Relaxed point defects in LiErW2O8 (P2/c)

Each is one defect in a periodic cell, named by the atoms that it adds and removes. Nearby atoms may have rearranged, and its site needn't be the most stable one. Unless it was free, the lattice is the bulk crystal's, which may come from another functional.

Er in place of one O atom (Er9Li8O63W16, charge -1), loosely relaxed in r2SCAN:
96
Lattice="0.6107 5.8453 9.8773 -0.6107 5.8453 -9.8773 -9.939 5.8453 0.0898" pbc="T T T"
O -10.235 11.078 -8.836
O -7.468 9.599 -8.721
O -5.043 8.042 -8.581
Er -9.151 9.92 -7.287
O -3.415 8.028 -6.266
O -2.964 5.3 -5.96
O -5.804 9.389 -5.903
O -7.871 10.961 -5.885
Er -1.396 7.914 -5.373
W -4.15 6.718 -5.018
W -1.356 4.809 -4.921
W -9.087 12.17 -4.859
W -6.389 10.535 -4.638
O -2.418 6.47 -3.97
O -5.047 5.183 -3.896
O -2.087 9.44 -3.79
O -4.857 11.073 -3.789
O -7.343 12.113 -3.792
O -4.621 7.883 -3.705
O -9.485 8.054 -3.703
O -9.853 13.583 -3.655
O -9.809 10.888 -3.577
O -2.128 3.737 -3.537
O -7.122 9.399 -3.477
Li -3.711 4.331 -2.557
Er -6.36 7.575 -2.41
Li -3.843 9.95 -2.415
Er -6.496 13.51 -2.4
Er -1.444 7.551 -2.272
Li -8.717 9.923 -2.247
O -5.518 9.471 -1.303
O -0.597 9.471 -1.267
O -0.524 3.686 -1.186
O -7.674 5.383 -1.086
O -2.616 5.496 -1.117
O -8.079 8.03 -1.084
O -2.788 11.134 -1.111
O -3.147 8.133 -0.979
O -7.716 11.17 -0.991
O -5.333 12.313 -0.975
O -5.249 6.482 -0.895
O -8.028 13.881 -0.896
O -0.25 6.486 -0.839
W -6.18 4.816 -0.105
W -1.198 4.879 -0.07
W -6.194 10.604 -0.12
W -1.311 10.64 -0.117
W -3.767 12.759 0.088
W -8.705 6.88 0.158
W -3.711 6.964 0.26
W -8.619 12.745 0.358
O -4.617 11.051 0.932
O -4.609 5.244 1.019
O -2.251 12.25 1.036
O -1.973 3.781 1.148
O -6.832 9.487 1.129
O -9.541 11.033 1.144
O -7.218 6.423 1.161
O -2.19 6.465 1.165
O -1.994 9.615 1.181
O -7.098 12.206 1.226
O -9.475 8.06 1.277
Li -1.362 2.07 1.513
O -4.452 8.051 1.45
O -9.356 13.874 1.51
Li -5.959 7.309 2.546
Li -5.965 13.203 2.539
Er -3.619 4.046 2.605
Li -1.09 7.804 2.622
Er -8.465 9.666 2.553
Er -3.724 9.987 2.622
O -0.312 4.006 3.692
O -8.547 7.652 3.697
O -2.825 8.128 3.69
O -0.37 9.411 3.675
O -4.883 11.905 3.681
O -7.607 13.897 3.657
O -5.536 9.322 3.809
O -4.919 6.291 3.885
O -2.51 5.34 3.998
O 0 6.581 3.952
O -7.592 11.035 4.048
W -3.48 6.937 4.839
W -8.333 12.811 4.854
W -0.9 5.069 5.127
W -6.019 10.519 5.116
O -6.735 12.277 5.887
O -1.882 6.577 5.973
O -4.198 7.975 6.109
O -9.342 11.268 6.216
O -6.752 9.466 6.348
Er -0.729 7.85 7.354
Li -8.328 10.153 7.552
O -4.902 9.515 8.6
O -2.451 8.02 8.753
O 0.252 6.457 8.88

Er in place of one O atom (Er9Li8O63W16, charge -3, atomic moments summing to 1.9 μB), loosely relaxed in r2SCAN:
96
Lattice="0.6107 5.8453 9.8773 -0.6107 5.8453 -9.8773 -9.939 5.8453 0.0898" pbc="T T T"
O -10.229 11.068 -8.919
O -7.609 9.546 -8.647
O -5.087 8.03 -8.451
Er -9.492 9.914 -7.198
O -7.889 10.971 -6.157
O -0.541 5.849 -6.13
O -3.29 7.91 -6.129
O -5.808 9.32 -5.882
Er -1.163 7.861 -5.717
W -3.839 6.505 -4.895
W -1.771 4.742 -4.822
W -8.828 12.081 -4.756
W -6.582 10.61 -4.716
O -7.337 6.609 -3.91
O -1.953 9.374 -3.902
O -9.857 10.792 -3.863
O -4.874 11.092 -3.876
O -7.211 12.369 -3.759
O -9.939 13.379 -3.757
O -5.027 5.301 -3.728
O -9.583 8.115 -3.536
O -7.091 9.408 -3.49
O -2.281 3.718 -3.411
O -3.885 7.572 -3.354
Er -5.993 7.645 -2.514
Li -3.844 10.408 -2.47
Er -1.639 7.718 -2.431
Li -8.806 9.678 -2.416
Er -6.421 13.789 -2.372
Li -3.863 4.399 -2.341
O -5.407 9.602 -1.429
O -0.681 9.533 -1.317
O -0.583 3.634 -1.156
O -2.709 5.44 -1.052
O -7.849 7.94 -1.148
O -7.754 11.144 -1.13
O -2.742 11.302 -1.135
O -7.732 5.283 -0.985
O -5.314 12.412 -0.992
O -8.119 13.872 -0.998
O -0.352 0.777 -0.928
O -0.38 6.536 -0.914
O -5.269 6.445 -0.845
O -3.107 8.105 -0.803
W -6.211 10.714 -0.28
W -1.312 10.689 -0.099
W -1.207 4.896 -0.048
W -6.233 4.78 0.064
W -8.58 6.885 0.091
W -3.77 12.789 0.21
W -3.734 6.868 0.31
W -8.711 12.766 0.294
Li -1.117 2.167 0.557
O -4.613 11.095 0.9
O -6.763 9.554 0.961
O -4.64 5.134 1.125
O -7.138 6.389 1.144
O -2.071 9.682 1.14
O -9.52 11.054 1.052
O -7.149 12.247 1.087
O -2.201 12.343 1.071
O -1.899 3.761 1.194
O -2.195 6.396 1.219
O -9.259 8.049 1.298
O -4.569 7.89 1.495
O -9.446 13.877 1.467
Er -4.002 9.774 2.549
Er -3.576 3.901 2.724
Li -1.209 7.686 2.743
Er -8.047 9.598 2.704
Li -6.331 6.92 2.78
Li -5.902 13.553 2.922
O -0.044 4 3.596
O -2.979 7.986 3.659
O -5.86 9.458 3.669
O -8.028 7.695 3.814
O -0.58 9.262 3.797
O -2.67 10.79 3.846
O -7.731 14.057 3.781
O -2.425 5.303 3.93
O -4.99 6.244 3.909
O -4.91 11.986 3.873
O -0.017 6.654 4.004
O -7.604 11.273 4.057
W -3.536 6.823 4.918
W -0.818 5.039 4.994
W -8.386 12.917 4.971
W -5.992 10.742 5.074
O -1.931 6.471 5.993
O -4.136 8.033 6.105
O -9.347 11.333 6.231
O -6.675 9.638 6.367
Er -0.868 7.712 7.374
Li -8.276 10.238 7.513
O -4.863 9.55 8.725
O -2.453 8.099 8.893

Er in place of one O atom (Er9Li8O63W16, charge +4, atomic moments summing to 0.9 μB), loosely relaxed in r2SCAN:
96
Lattice="0.6107 5.8453 9.8773 -0.6107 5.8453 -9.8773 -9.939 5.8453 0.0898" pbc="T T T"
O -2.786 6.648 -8.723
O -7.513 9.76 -8.663
O -10.228 11.26 -8.708
O -5.093 8.12 -8.47
Er -9.181 9.938 -7.202
Er -1.56 7.283 -7
O -3.417 8.033 -6.13
O -2.943 5.264 -6.036
O -5.887 9.251 -5.93
O -10.274 11.75 -5.856
O -7.88 11.085 -5.775
W -4.07 6.829 -4.923
W -1.611 4.584 -4.843
W -6.336 10.46 -4.69
W -8.936 12.18 -4.412
O -2.393 6.439 -4.037
O -4.776 10.89 -3.862
O -4.866 5.192 -3.843
O -7.137 12.24 -3.809
O -9.706 7.817 -3.707
O -4.748 7.892 -3.695
O -9.58 13.642 -3.656
O -2.37 3.599 -3.579
O -2.194 9.434 -3.627
O -10.025 10.867 -3.597
O -7.222 9.495 -3.48
Er -1.498 7.674 -2.393
Er -6.303 13.644 -2.36
Li -3.83 4.413 -2.322
Er -6.501 7.699 -2.324
Li -3.831 10.051 -2.261
Li -8.816 9.93 -2.066
O -0.7 3.71 -1.196
O -2.692 5.645 -1.215
O -5.591 9.555 -1.194
O -0.553 9.603 -1.248
O -3.129 8.286 -1.054
O -2.7 11.357 -1.069
O -7.701 5.571 -0.995
O -0.27 6.592 -0.991
O -7.741 11.263 -0.967
O -7.986 14 -0.983
O -0.347 0.814 -0.871
O -5.274 6.588 -0.926
O -8.142 8.233 -0.944
O -5.319 12.402 -0.875
W -6.179 4.93 -0.056
W -1.291 5.039 -0.145
W -1.236 10.764 -0.103
W -6.256 10.71 -0.027
Li -1.265 2.391 0.201
W -3.728 7.101 0.151
W -3.808 12.844 0.22
W -8.617 7.009 0.27
W -8.656 12.904 0.254
O -4.611 5.364 0.986
O -4.608 11.143 1.018
O -9.67 11.253 1.033
O -1.964 3.915 1.135
O -2.217 6.576 1.064
O -7.138 6.596 1.231
O -1.959 9.766 1.178
O -6.927 9.658 1.255
O -7.218 12.319 1.251
O -4.477 8.135 1.386
O -9.394 14.023 1.425
O -9.469 8.142 1.475
Li -5.766 7.167 2.542
Li -1.007 7.43 2.543
Er -8.642 10.2 2.531
Er -3.704 4.137 2.564
Er -3.709 9.894 2.558
Li -6.007 13.3 2.698
O -2.75 7.98 3.651
O -0.178 3.389 3.835
O -4.722 6.038 3.782
O -9.697 11.942 3.82
O -7.736 13.883 3.763
O -2.299 5.129 3.903
O -0.353 9.226 3.91
O -4.819 12.014 3.853
O -5.314 9.3 3.983
O -7.344 11.024 4.048
W -3.293 6.736 4.792
W -8.315 12.664 4.912
W -0.803 4.644 5.067
W -5.838 10.549 5.154
O -1.683 6.349 5.82
O -6.726 12.299 5.951
O -3.987 7.732 6.097
O -9.255 10.986 6.091
O -6.594 9.546 6.41
Er -0.921 7.602 7.382
Li -8.169 10.148 7.604
O -4.888 9.63 8.653
O -2.471 8.134 8.898

Er in place of one O atom (Er9Li8O63W16, charge -2, atomic moments summing to 0.9 μB), loosely relaxed in r2SCAN:
96
Lattice="0.6107 5.8453 9.8773 -0.6107 5.8453 -9.8773 -9.939 5.8453 0.0898" pbc="T T T"
O -10.222 11.064 -8.924
O -7.602 9.556 -8.651
O -5.098 8.03 -8.43
Er -9.468 9.902 -7.218
O -0.519 5.814 -6.152
O -3.309 7.899 -6.118
O -7.882 10.989 -6.146
Er -1.177 7.81 -5.804
O -5.819 9.304 -5.849
W -3.831 6.464 -4.906
W -1.747 4.7 -4.835
W -8.846 12.097 -4.767
W -6.592 10.605 -4.701
O -7.328 6.615 -3.928
O -1.976 9.407 -3.923
O -4.89 11.102 -3.868
O -9.888 10.813 -3.845
O -7.218 12.404 -3.805
O -9.994 13.399 -3.806
O -5.018 5.277 -3.749
O -9.616 8.086 -3.537
O -7.117 9.415 -3.474
O -2.282 3.697 -3.421
O -3.84 7.512 -3.355
Er -5.986 7.657 -2.512
Er -1.637 7.69 -2.398
Li -8.822 9.698 -2.389
Li -3.901 10.498 -2.405
Er -6.401 13.766 -2.368
Li -3.864 4.392 -2.321
O -5.411 9.604 -1.427
O -0.695 9.528 -1.323
O -0.597 3.631 -1.136
O -2.691 5.467 -1.065
O -7.838 7.948 -1.14
O -7.748 11.153 -1.136
O -2.712 11.355 -1.15
O -7.732 5.294 -0.985
O -5.299 12.407 -0.995
O -8.111 13.877 -1.002
O -0.335 0.783 -0.926
O -0.366 6.534 -0.918
O -5.271 6.456 -0.847
O -3.119 8.124 -0.81
W -6.209 10.719 -0.277
W -1.301 10.7 -0.102
W -1.211 4.906 -0.035
W -6.231 4.788 0.051
W -8.572 6.899 0.099
W -3.767 12.802 0.229
W -3.739 6.889 0.313
W -8.7 12.77 0.289
Li -1.118 2.195 0.557
O -4.602 11.101 0.89
O -6.756 9.558 0.964
O -4.635 5.148 1.113
O -7.137 6.397 1.148
O -2.083 9.706 1.128
O -9.52 11.059 1.058
O -7.142 12.244 1.086
O -2.19 12.369 1.075
O -1.908 3.782 1.215
O -2.195 6.417 1.215
O -9.266 8.056 1.314
O -4.563 7.917 1.497
O -9.439 13.878 1.461
Er -4.018 9.817 2.565
Er -3.615 3.914 2.721
Li -1.202 7.657 2.712
Er -8.036 9.606 2.693
Li -6.326 6.936 2.784
Li -5.885 13.514 2.944
O -0.06 4.017 3.65
O -2.978 7.994 3.658
O -5.876 9.435 3.677
O -8.046 7.703 3.803
O -0.569 9.229 3.798
O -2.593 10.814 3.79
O -4.875 11.903 3.835
O -7.724 14.051 3.785
O -2.421 5.29 3.941
O -4.968 6.216 3.882
O -0.016 6.621 4.005
O -7.622 11.263 4.071
W -3.536 6.817 4.889
W -0.823 5.017 5.019
W -8.386 12.919 4.975
W -6.013 10.717 5.087
O -1.899 6.454 5.972
O -4.118 8.011 6.099
O -9.352 11.299 6.23
O -6.68 9.625 6.38
Er -0.902 7.703 7.421
Li -8.264 10.209 7.548
O -4.869 9.556 8.712
O -2.48 8.134 8.913

Er in place of one O atom (Er9Li8O63W16, charge -4, atomic moments summing to 0.9 μB), loosely relaxed in r2SCAN:
96
Lattice="0.6107 5.8453 9.8773 -0.6107 5.8453 -9.8773 -9.939 5.8453 0.0898" pbc="T T T"
O -10.242 11.062 -8.929
O -7.6 9.521 -8.631
O -5.099 8.006 -8.446
Er -9.519 9.93 -7.179
O -3.222 7.903 -6.158
O -0.52 5.882 -6.107
O -7.893 10.97 -6.126
O -5.801 9.354 -5.9
Er -1.108 7.882 -5.674
W -3.709 6.517 -4.874
W -1.833 4.869 -4.835
W -6.571 10.606 -4.699
W -8.811 12.07 -4.707
O -7.397 6.597 -3.876
O -1.914 9.359 -3.908
O -4.855 11.078 -3.869
O -9.828 10.804 -3.848
O -5.052 5.377 -3.671
O -7.179 12.359 -3.726
O -9.863 13.409 -3.714
O -9.602 8.121 -3.532
O -7.08 9.388 -3.491
O -2.282 3.762 -3.417
O -3.95 7.7 -3.346
Er -5.967 7.594 -2.548
Er -1.714 7.622 -2.497
Li -3.85 10.29 -2.481
Li -3.818 4.483 -2.405
Li -8.795 9.661 -2.41
Er -6.393 13.849 -2.41
O -5.427 9.588 -1.415
O -0.684 9.528 -1.336
O -0.573 3.642 -1.156
O -7.867 7.926 -1.155
O -7.778 11.125 -1.125
O -2.783 11.262 -1.132
O -7.736 5.264 -0.981
O -2.705 5.447 -1.049
O -5.34 12.409 -0.99
O -8.095 13.877 -1.021
O -0.381 0.782 -0.941
O -0.38 6.538 -0.923
O -5.267 6.427 -0.839
O -3.108 8.094 -0.795
W -6.229 10.707 -0.281
W -1.32 10.675 -0.132
W -1.192 4.899 -0.04
W -6.233 4.769 0.085
W -8.595 6.866 0.075
W -3.788 12.763 0.209
W -3.726 6.836 0.297
W -8.712 12.779 0.265
Li -1.12 2.142 0.553
O -4.635 11.076 0.914
O -6.781 9.544 0.963
O -4.633 5.104 1.136
O -7.147 6.369 1.141
O -2.056 9.654 1.124
O -9.521 11.063 1.051
O -7.162 12.247 1.079
O -2.222 12.316 1.07
O -1.893 3.747 1.178
O -2.184 6.383 1.217
O -9.249 8.036 1.295
O -9.437 13.888 1.443
O -4.597 7.824 1.497
Er -3.945 9.676 2.48
Er -3.542 3.847 2.729
Er -8.029 9.589 2.726
Li -6.352 6.892 2.781
Li -1.183 7.73 2.751
Li -5.945 13.599 2.89
O -0.042 4.017 3.568
O -2.958 7.925 3.631
O -0.617 9.331 3.742
O -5.807 9.546 3.657
O -7.993 7.71 3.839
O -7.743 14.061 3.788
O -2.437 5.276 3.937
O -5.01 6.272 3.94
O -0.036 6.664 4.007
O -2.898 10.653 4
O -4.993 12.142 3.972
O -7.611 11.278 4.074
W -3.523 6.8 4.918
W -0.808 5.037 4.994
W -5.928 10.848 5.026
W -8.408 12.924 4.977
O -1.913 6.458 6
O -4.09 8.031 6.105
O -9.323 11.315 6.212
O -6.62 9.693 6.313
Er -0.911 7.792 7.346
Li -8.248 10.2 7.474
O -4.853 9.557 8.736
O -2.462 8.079 8.907

Er in place of one Li atom (Er9Li7O64W16, charge +2), loosely relaxed in r2SCAN:
96
Lattice="0.6107 5.8453 9.8773 -0.6107 5.8453 -9.8773 -9.939 5.8453 0.0898" pbc="T T T"
O -7.539 9.551 -8.759
O -10.302 11.208 -8.758
O -5.08 8.07 -8.513
Er -1.701 7.572 -7.396
Er -9.194 9.893 -7.328
O -3.422 8.137 -6.181
O -0.492 6.396 -6.031
O -5.923 9.447 -5.993
O -3.037 5.363 -5.945
O -8.069 11.081 -5.837
W -4.069 6.929 -4.982
W -8.885 12.777 -4.991
W -1.529 4.832 -4.733
W -6.488 10.593 -4.739
O -2.444 6.524 -3.943
O -4.953 11.081 -3.854
O -7.33 12.332 -3.936
O -4.951 5.375 -3.774
O -9.721 7.96 -3.757
O -4.667 8.063 -3.75
O -9.97 11.207 -3.713
O -9.548 13.866 -3.738
O -2.28 3.705 -3.581
O -2.175 9.477 -3.649
O -7.242 9.524 -3.537
Li -3.86 10.086 -2.473
Li -3.89 4.304 -2.405
Er -6.364 7.707 -2.413
Er -1.306 7.675 -2.449
Li -8.87 10.088 -2.353
Er -6.364 13.579 -2.414
O -0.616 3.631 -1.267
O -5.487 9.524 -1.289
O -0.511 9.551 -1.335
O -7.778 5.376 -1.051
O -3.007 7.96 -1.07
O -8.061 8.063 -1.075
O -2.759 11.206 -1.113
O -2.812 5.252 -1.022
O -7.775 11.081 -0.972
O -8.066 13.752 -1.004
O -0.396 6.417 -0.907
O -5.321 6.509 -0.922
O -5.399 12.333 -0.89
W -1.261 10.677 -0.182
W -1.319 4.748 -0.081
W -6.264 4.816 -0.111
W -6.24 10.593 -0.087
W -8.66 6.929 0.157
W -3.739 6.905 0.171
W -3.842 12.776 0.163
W -8.742 12.694 0.269
O -4.727 5.257 0.986
O -4.659 11.08 1.011
O -7.204 6.398 1.143
O -1.889 9.577 1.077
O -9.694 11.048 1.101
O -2.296 12.242 1.114
O -1.918 3.582 1.22
O -2.305 6.272 1.183
O -6.807 9.448 1.167
O -7.287 12.096 1.274
O -9.308 8.137 1.356
O -4.388 8.063 1.353
O -9.417 13.872 1.42
Er -3.697 4.179 2.523
Li -1.089 7.296 2.481
Li -6.019 7.407 2.484
Er -3.535 9.893 2.502
Er -8.423 10.025 2.528
Li -6.099 13.251 2.567
O -2.701 8.027 3.631
O -0.264 3.582 3.741
O -7.647 8.071 3.686
O -7.729 13.908 3.699
O -4.831 6.251 3.777
O 0.127 6.27 3.777
O -2.424 5.203 3.949
O -5.189 9.551 3.933
O -0.29 9.578 3.885
O -4.914 12.244 3.909
O -7.391 11.101 4.065
W -3.376 6.848 4.781
W -8.378 12.75 4.88
W -0.862 4.748 5.042
W -5.853 10.662 5.162
O -1.783 6.418 5.867
O -6.798 12.354 5.974
O -4.053 7.907 6.054
O -9.307 11.097 6.073
O -6.573 9.55 6.352
Er -0.872 7.675 7.41
Li -8.228 10.151 7.457
O -4.936 9.55 8.576
O -2.57 8.02 8.787
O 0.265 6.524 8.904

Er in place of one Li atom (Er9Li7O64W16, charge +1, atomic moments summing to 1 μB), loosely relaxed in r2SCAN:
96
Lattice="0.6107 5.8453 9.8773 -0.6107 5.8453 -9.8773 -9.939 5.8453 0.0898" pbc="T T T"
O -10.319 11.204 -8.76
O -7.538 9.535 -8.749
O -5.092 8.069 -8.529
Er -1.703 7.559 -7.392
Er -9.199 9.92 -7.336
O -3.43 8.134 -6.209
O -0.472 6.388 -6.029
O -5.928 9.44 -5.987
O -3.019 5.36 -5.943
O -8.061 11.078 -5.825
W -4.09 6.921 -4.96
W -8.878 12.772 -4.978
W -1.519 4.844 -4.732
W -6.482 10.589 -4.732
O -2.42 6.52 -3.942
O -4.944 11.079 -3.853
O -7.317 12.334 -3.927
O -4.969 5.384 -3.774
O -9.728 7.96 -3.771
O -4.64 8.087 -3.707
O -9.953 11.212 -3.703
O -9.543 13.87 -3.731
O -2.268 3.707 -3.578
O -2.168 9.482 -3.647
O -7.24 9.521 -3.535
Er -1.306 7.676 -2.453
Li -3.863 10.063 -2.482
Li -3.885 4.325 -2.413
Er -6.363 7.692 -2.414
Er -6.365 13.611 -2.414
Li -8.867 10.067 -2.345
O -0.622 3.637 -1.269
O -5.492 9.521 -1.291
O -0.52 9.552 -1.34
O -7.76 5.384 -1.052
O -2.998 7.958 -1.057
O -8.086 8.084 -1.116
O -2.776 11.208 -1.123
O -2.816 5.251 -1.014
O -7.785 11.08 -0.973
O -8.068 13.754 -1.007
O -0.398 6.419 -0.906
O -5.311 6.513 -0.907
O -5.413 12.335 -0.901
W -1.27 10.688 -0.184
W -1.319 4.748 -0.077
W -6.261 4.823 -0.085
W -6.248 10.589 -0.093
W -8.642 6.922 0.138
W -3.736 6.907 0.182
W -3.85 12.773 0.151
W -8.744 12.697 0.269
O -4.713 5.248 1.002
O -4.668 11.077 0.999
O -1.897 9.584 1.083
O -9.694 11.053 1.103
O -2.315 12.236 1.112
O -1.914 3.58 1.219
O -2.294 6.273 1.187
O -7.195 6.371 1.168
O -6.804 9.441 1.162
O -7.288 12.097 1.266
O -9.302 8.13 1.385
O -4.383 8.063 1.365
O -9.416 13.877 1.419
Er -3.685 4.141 2.542
Li -1.089 7.304 2.481
Li -6.026 7.409 2.479
Er -3.533 9.922 2.514
Er -8.436 9.986 2.513
Li -6.091 13.252 2.573
O -2.702 8.032 3.634
O -0.266 3.579 3.744
O -7.636 8.068 3.702
O -7.734 13.908 3.685
O -4.831 6.25 3.785
O 0.115 6.272 3.773
O -2.424 5.207 3.949
O -5.194 9.531 3.923
O -0.284 9.583 3.879
O -4.923 12.213 3.88
O -7.406 11.092 4.049
W -3.374 6.851 4.782
W -8.382 12.752 4.868
W -0.861 4.748 5.04
W -5.857 10.667 5.137
O -1.78 6.42 5.866
O -6.807 12.358 5.957
O -4.049 7.909 6.058
O -9.302 11.097 6.064
O -6.576 9.565 6.345
Er -0.87 7.68 7.41
Li -8.232 10.171 7.463
O -4.934 9.567 8.582
O -2.573 8.024 8.781
O 0.244 6.52 8.901

Er in place of one W atom (Er9Li8O64W15, charge -3), loosely relaxed in r2SCAN:
96
Lattice="0.6107 5.8453 9.8773 -0.6107 5.8453 -9.8773 -9.939 5.8453 0.0898" pbc="T T T"
O -7.341 9.235 -8.786
O -4.946 7.97 -8.536
Li -1.661 7.275 -7.441
Er -8.924 10.019 -7.435
O -3.289 8.034 -6.252
O -0.752 3.844 -6.069
O -5.868 9.689 -6.006
O -0.575 6.5 -5.949
O -3.099 5.234 -5.848
O -8.113 11.132 -5.719
W -4.044 6.93 -5.062
W -9.002 12.815 -4.932
W -1.485 4.836 -4.78
W -6.486 10.743 -4.679
O -2.481 6.499 -3.944
O -9.607 8.123 -3.94
O -4.684 8.072 -3.852
O -5.032 5.402 -3.802
O -7.379 12.4 -3.842
O -9.99 11.262 -3.675
O -4.973 11.263 -3.75
O -9.631 13.945 -3.677
O -2.18 3.669 -3.627
O -7.137 9.551 -3.56
O -2.255 9.584 -3.53
Li -3.889 4.363 -2.478
Er -6.429 7.645 -2.398
Er -1.424 7.666 -2.447
Li -3.919 10.076 -2.384
Er -6.256 13.63 -2.38
Li -8.696 9.768 -2.217
O -8.2 8.057 -1.471
O -0.571 3.703 -1.348
O -0.548 9.433 -1.326
O -5.524 9.508 -1.299
O -2.746 5.37 -1.15
O -7.661 5.136 -1.066
O -3.151 7.981 -1.107
O -8.002 13.796 -1.061
O -0.347 6.522 -0.954
O -7.782 11.112 -1.033
O -2.921 10.949 -0.924
O -5.344 12.293 -0.901
O -5.38 6.492 -0.826
W -1.276 4.833 -0.169
W -1.267 10.533 -0.106
W -6.306 10.553 -0.088
W -6.236 4.738 -0.02
W -3.733 12.612 0.149
Er -8.719 6.934 0.238
W -3.759 6.908 0.206
W -8.69 12.742 0.215
O -1.965 3.732 1.043
O -4.532 5.18 0.995
O -9.655 11.108 1.042
O -2.216 6.405 1.098
O -6.987 9.35 1.053
O -1.908 9.313 1.117
O -4.81 11.017 1.057
O -7.225 12.119 1.169
O -9.763 16.767 1.153
O -2.381 11.949 1.281
O -7.1 5.917 1.387
O -4.453 8.037 1.392
O -9.316 13.913 1.387
O -9.595 8.147 1.651
Li -1.094 7.637 2.341
Li -6.063 13.287 2.333
Er -3.487 9.976 2.431
Er -3.539 3.985 2.515
Li -6.102 7.252 2.507
Er -8.672 9.751 2.483
O -2.674 8.106 3.623
O -7.617 13.901 3.558
O 0.031 6.442 3.798
O -7.641 8.055 3.755
O -4.918 12.271 3.832
O -4.921 6.497 3.911
O -5.188 9.617 3.856
O -0.273 3.793 3.967
O -2.531 5.271 4.039
O -7.507 11.056 4.023
W -8.363 12.806 4.738
W -3.395 6.995 4.805
W -5.91 10.683 5.092
W -0.945 4.892 5.182
O -1.824 6.582 5.94
O -6.807 12.371 5.875
O -4.022 8.113 6.057
O -9.389 11.314 6.199
O -6.573 9.545 6.296
Er -0.538 7.672 7.405
Li -8.277 10.093 7.483
O -4.765 9.542 8.604
O -2.339 7.796 8.809
O 0.014 6.322 8.927

Er in place of one W atom (Er9Li8O64W15, charge -2, atomic moments summing to 0.8 μB), loosely relaxed in r2SCAN:
96
Lattice="0.6107 5.8453 9.8773 -0.6107 5.8453 -9.8773 -9.939 5.8453 0.0898" pbc="T T T"
O -4.968 7.959 -8.522
Li -1.776 7.219 -7.398
Er -8.954 10.01 -7.443
O -3.276 8.045 -6.254
O -0.768 3.846 -6.06
O -0.588 6.497 -5.979
O -5.833 9.708 -6.035
O -3.114 5.251 -5.835
O -8.121 11.137 -5.745
W -4.032 6.959 -5.049
W -9.003 12.83 -4.981
W -1.494 4.849 -4.775
W -6.483 10.747 -4.72
O -2.468 6.516 -3.934
O -9.621 8.156 -3.868
O -7.396 12.424 -3.893
O -4.637 8.126 -3.845
O -4.994 11.302 -3.76
O -5.032 5.455 -3.748
O -9.985 11.292 -3.691
O -9.608 13.971 -3.73
O -2.19 3.689 -3.617
O -7.115 9.551 -3.6
O -2.227 9.581 -3.558
Li -3.909 4.323 -2.48
Er -1.368 7.685 -2.468
Er -6.353 7.641 -2.404
Li -3.899 10.099 -2.425
Er -6.253 13.59 -2.399
Li -8.708 9.759 -2.301
O -8.071 8.095 -1.423
O -0.554 3.662 -1.348
O -5.484 9.498 -1.295
O -0.528 9.465 -1.328
O -7.665 5.167 -1.055
O -2.775 5.278 -1.11
O -3.091 7.916 -1.095
O -8.004 13.745 -1.059
O -7.784 11.08 -1.031
O -0.371 6.48 -0.94
O -2.905 10.966 -0.944
O -5.383 12.267 -0.879
O -5.361 6.467 -0.81
W -1.282 4.78 -0.173
W -6.315 10.507 -0.095
W -1.265 10.555 -0.105
W -6.24 4.71 -0.002
Er -8.649 6.903 0.134
W -3.751 6.872 0.209
W -3.772 12.604 0.161
W -8.702 12.702 0.213
O -4.555 5.142 1.002
O -9.66 11.05 1.043
O -1.868 3.611 1.06
O -2.23 6.31 1.132
O -7.015 9.305 1.06
O -1.896 9.32 1.104
O -4.821 10.986 1.057
O -6.774 15.062 1.091
O -7.273 12.041 1.223
O -9.773 16.815 1.166
O -2.404 11.943 1.276
O -7.117 5.922 1.382
O -4.428 8.02 1.386
O -9.325 13.878 1.38
O -9.654 8.169 1.71
Li -1.123 7.625 2.31
Er -3.48 9.963 2.435
Li -6.089 13.283 2.362
Er -3.488 3.992 2.493
Li -6.103 7.259 2.469
Er -8.533 9.972 2.549
O -7.703 8.07 3.647
O -2.675 8.104 3.608
O -7.626 13.932 3.608
O 0.054 6.467 3.812
O -0.231 3.832 3.92
O -4.934 6.518 3.889
O -5.188 9.66 3.879
O -4.924 12.307 3.877
O -2.527 5.279 4.028
O -7.489 11.102 4.069
W -3.412 7.003 4.791
W -8.372 12.853 4.803
W -5.888 10.714 5.137
W -0.936 4.899 5.154
O -1.848 6.57 5.925
O -6.82 12.385 5.915
O -4.022 8.134 6.042
O -9.403 11.339 6.203
O -6.561 9.556 6.311
Er -0.635 7.658 7.397
Li -8.261 10.121 7.475
O -4.807 9.519 8.605
O -2.406 7.802 8.807
O 0.02 6.374 8.942
